Relaxed surfaces of MgHg2CdSe4 (I-42m)

Miller indices refer to the conventional cell with roughly a = 6.2 Å, c = 12.3 Å. A slab's termination, or an adsorbate's site, needn't be the most stable one. Unless it was free, the lattice is the bulk crystal's, which may come from another functional.

A (001) slab (3 Cd, 6 Hg, 3 Mg and 12 Se atoms), relaxed in r2SCAN+rVV10:
24
Lattice="6.0971 0 0 0 6.0971 0 0 0 32.4923" pbc="T T F"
Hg 0 3.049 8.516
Se 4.402 1.285 8.667
Se 1.695 4.812 8.667
Mg 0 0 10.186
Cd 3.049 3.049 10.191
Se 1.45 1.53 11.669
Se 4.648 4.567 11.669
Hg 3.049 0 13.122
Hg 0 3.049 13.33
Se 4.508 1.526 14.786
Se 1.589 4.571 14.786
Cd 0 0 16.246
Mg 3.049 3.049 16.246
Se 1.589 1.526 17.707
Se 4.508 4.571 17.707
Hg 0 3.049 19.162
Hg 3.049 0 19.37
Se 4.648 1.53 20.824
Se 1.45 4.567 20.824
Mg 0 0 22.306
Cd 3.049 3.049 22.301
Se 1.695 1.285 23.825
Se 4.402 4.812 23.825
Hg 0 3.049 23.977

A (001) slab (3 Cd, 6 Hg, 3 Mg and 12 Se atoms), relaxed in r2SCAN+rVV10 with the first 12 atoms held:
24
Lattice="6.0971 0 0 0 6.0971 0 0 0 31.0336" pbc="T T F"
Se 4.539 1.558 11.769
Se 1.558 4.539 11.769
Cd 0 0 13.227
Mg 3.049 3.049 13.227
Se 1.558 1.558 14.686
Se 4.539 4.539 14.686
Hg 3.049 0 16.246
Hg 0 3.049 16.246
Se 4.606 1.491 17.806
Se 1.491 4.606 17.806
Mg 0 0 19.265
Cd 3.049 3.049 19.265
Cd 3.049 3.049 5.99
Se 1.565 1.565 8.577
Se 4.533 4.533 8.577
Mg 0 0 9.718
Hg 3.049 0 10.052
Hg 0 3.049 10.052
Se 1.457 1.457 20.712
Se 4.64 4.64 20.712
Hg 3.049 0 22.313
Hg 0 3.049 22.313
Se 3.893 2.205 23.771
Se 2.205 3.893 23.771
